Relaxed structures: Im-3m Nb(110) on R-3m PtCoO2(01-12)

9 cells of Nb(110) on 4 of PtCoO2(01-12), with [1-13] along [2-1-10]; the film is strained by +3.7% and −3.2% in the plane and +0.5% along its normal. The learned potential PET-MAD placed the film on the substrate, for up to three pairs of terminations. DFT then relaxed up to 6 Å on each side of the interface, with the rest of the substrate held and the rest of the film rigid, and the same atoms of each slab alone.

The interface (Co20Nb45O40Pt20), relaxed in r2SCAN+rVV10:
125
Lattice="5.6307 0 0 0 12.3164 0 0 0 34.56" pbc="T T F"
O 1.41 2.413 6.544
O 4.225 2.413 6.544
O 1.41 8.571 6.544
O 4.225 8.571 6.544
Pt 1.409 0.534 7.1
Pt 4.224 0.534 7.1
Co 0.003 3.49 7.056
Co 2.818 3.49 7.056
Pt 1.409 6.692 7.1
Pt 4.224 6.692 7.1
Co 0.003 9.648 7.056
Co 2.818 9.648 7.056
O 1.41 4.723 7.511
O 4.226 4.723 7.511
O 1.41 10.881 7.511
O 4.226 10.881 7.511
O 0.001 3.092 8.86
O 2.816 3.092 8.86
O 0.001 9.25 8.86
O 2.816 9.25 8.86
Pt 2.814 1.155 9.404
Pt 5.63 1.155 9.404
Co 1.408 4.237 9.36
Co 4.223 4.237 9.36
Pt 2.814 7.313 9.404
Pt 5.63 7.313 9.404
Co 1.408 10.396 9.36
Co 4.223 10.396 9.36
O 0 5.376 9.897
O 2.816 5.376 9.897
O 0 11.535 9.897
O 2.816 11.535 9.897
O 1.409 3.728 11.188
O 4.224 3.728 11.188
O 1.409 9.886 11.188
O 4.224 9.886 11.188
Pt 1.408 1.792 11.71
Pt 4.223 1.792 11.71
Co 0 4.871 11.71
Co 2.815 4.871 11.71
Pt 1.408 7.95 11.71
Pt 4.223 7.95 11.71
Co 0 11.029 11.71
Co 2.815 11.029 11.71
O 1.407 6.022 12.242
O 4.222 6.022 12.24
O 1.409 12.181 12.232
O 4.223 12.181 12.231
O 2.811 4.372 13.537
O 5.627 4.37 13.533
O 0.005 10.528 13.526
O 2.821 10.528 13.532
Pt 0.013 2.422 14.011
Pt 2.827 2.433 14.04
Pt 2.809 8.585 14.033
Pt 5.616 8.581 14.017
Co 1.396 5.52 14.076
Co 4.217 5.524 14.074
Co 1.413 11.689 14.06
Co 4.237 11.69 14.056
O 0.011 0.521 14.55
O 2.827 0.519 14.563
O 2.809 6.668 14.574
O 5.615 6.67 14.579
O 1.382 4.978 15.919
O 4.21 5.002 15.92
O 1.415 11.168 15.887
O 4.262 11.17 15.884
Pt 4.279 3.063 16.417
Pt 1.349 9.234 16.383
Pt 4.18 9.253 16.405
Pt 1.471 3.025 16.455
Co 2.771 6.106 16.503
Co 5.601 6.109 16.538
Co 2.852 12.204 16.487
Co 0.039 12.256 16.553
O 1.379 7.294 16.871
O 1.486 1.086 17.131
O 4.189 7.268 17.08
O 4.238 1.11 17.163
Nb 0.101 1.652 18.721
Nb 0.729 4.407 18.743
Nb 3.198 3.142 18.811
Nb 3.962 5.819 18.801
Nb 2.273 10.024 18.765
Nb 5.225 11.136 18.767
Nb 2.738 0.427 18.869
Nb 1.441 7.118 18.85
Nb 4.615 8.486 18.896
Nb 4.273 1.038 21.143
Nb 1.716 2.39 21.113
Nb 4.864 3.744 21.108
Nb 2.382 5.107 21.11
Nb 0.593 9.234 21.114
Nb 3.68 10.614 21.126
Nb 1.127 11.967 21.118
Nb 5.502 6.449 21.152
Nb 3.054 7.862 21.159
Nb 2.712 0.334 23.457
Nb 0.21 1.703 23.457
Nb 3.338 3.071 23.457
Nb 0.836 4.44 23.457
Nb 3.964 5.808 23.457
Nb 1.461 7.177 23.457
Nb 4.589 8.545 23.457
Nb 2.087 9.914 23.457
Nb 5.215 11.282 23.457
Nb 4.273 1.02 25.819
Nb 1.771 2.388 25.819
Nb 4.899 3.757 25.819
Nb 2.397 5.125 25.819
Nb 5.525 6.494 25.819
Nb 3.022 7.862 25.819
Nb 0.52 9.231 25.819
Nb 3.648 10.599 25.819
Nb 1.145 11.968 25.819
Nb 2.702 0.334 28.054
Nb 0.2 1.703 28.054
Nb 3.328 3.071 28.054
Nb 0.825 4.44 28.054
Nb 3.953 5.808 28.054
Nb 1.451 7.177 28.054
Nb 4.579 8.545 28.054
Nb 2.076 9.914 28.054
Nb 5.205 11.282 28.054

The strained slab of Im-3m Nb(110) alone (Nb45), relaxed in r2SCAN+rVV10:
45
Lattice="5.6307 0 0 0 12.3164 0 0 0 22.4" pbc="T T F"
Nb 2.701 0.263 6.586
Nb 0.2 1.631 6.585
Nb 3.326 3 6.585
Nb 0.824 4.369 6.585
Nb 3.951 5.734 6.585
Nb 1.45 7.104 6.586
Nb 4.576 8.473 6.586
Nb 2.075 9.841 6.586
Nb 5.204 11.21 6.585
Nb 4.272 0.952 8.838
Nb 1.769 2.32 8.838
Nb 4.897 3.689 8.839
Nb 2.395 5.057 8.839
Nb 5.522 6.426 8.839
Nb 3.02 7.794 8.839
Nb 0.518 9.162 8.838
Nb 3.646 10.531 8.838
Nb 1.144 11.9 8.838
Nb 2.715 0.272 11.2
Nb 0.212 1.641 11.2
Nb 3.34 3.009 11.2
Nb 0.838 4.378 11.2
Nb 3.966 5.746 11.2
Nb 1.464 7.115 11.2
Nb 4.592 8.483 11.2
Nb 2.089 9.852 11.2
Nb 5.217 11.22 11.2
Nb 4.276 0.958 13.561
Nb 1.773 2.326 13.561
Nb 4.901 3.695 13.561
Nb 2.399 5.063 13.561
Nb 5.527 6.432 13.561
Nb 3.025 7.8 13.561
Nb 0.522 9.169 13.561
Nb 3.65 10.537 13.561
Nb 1.148 11.906 13.561
Nb 2.704 0.273 15.797
Nb 0.202 1.641 15.797
Nb 3.33 3.01 15.797
Nb 0.828 4.378 15.797
Nb 3.956 5.746 15.797
Nb 1.453 7.115 15.797
Nb 4.581 8.483 15.797
Nb 2.079 9.852 15.797
Nb 5.207 11.22 15.797
